Relaxed crystal structures

Lu3Os2Ga9 (Immm), relaxed in r2SCAN:
{"group": "Immm", "cell": {"a": 4.159, "b": 9.403, "c": 12.216}, "sites": [["Lu", "2a", 0, 0, 0], ["Lu", "4i", 0, 0, 0.2981], ["Os", "4h", 0, 0.1707, 0.5], ["Ga", "2d", 0.5, 0, 0.5], ["Ga", "8l", 0, 0.2853, 0.1347], ["Ga", "8l", 0, 0.3662, 0.3489]]}

Y6C2N (C2/m), no spin, relaxed in r2SCAN:
{"group": "C2/m", "cell": {"a": 15.893, "b": 3.585, "c": 7.305, "beta": 105.02}, "sites": [["Y", "4i", 0.1598, 0, 0.0955], ["Y", "4i", 0.1717, 0, 0.5693], ["Y", "4i", 0.4944, 0, 0.7665], ["C", "4i", 0.3361, 0, 0.6714], ["N", "2a", 0, 0, 0]]}
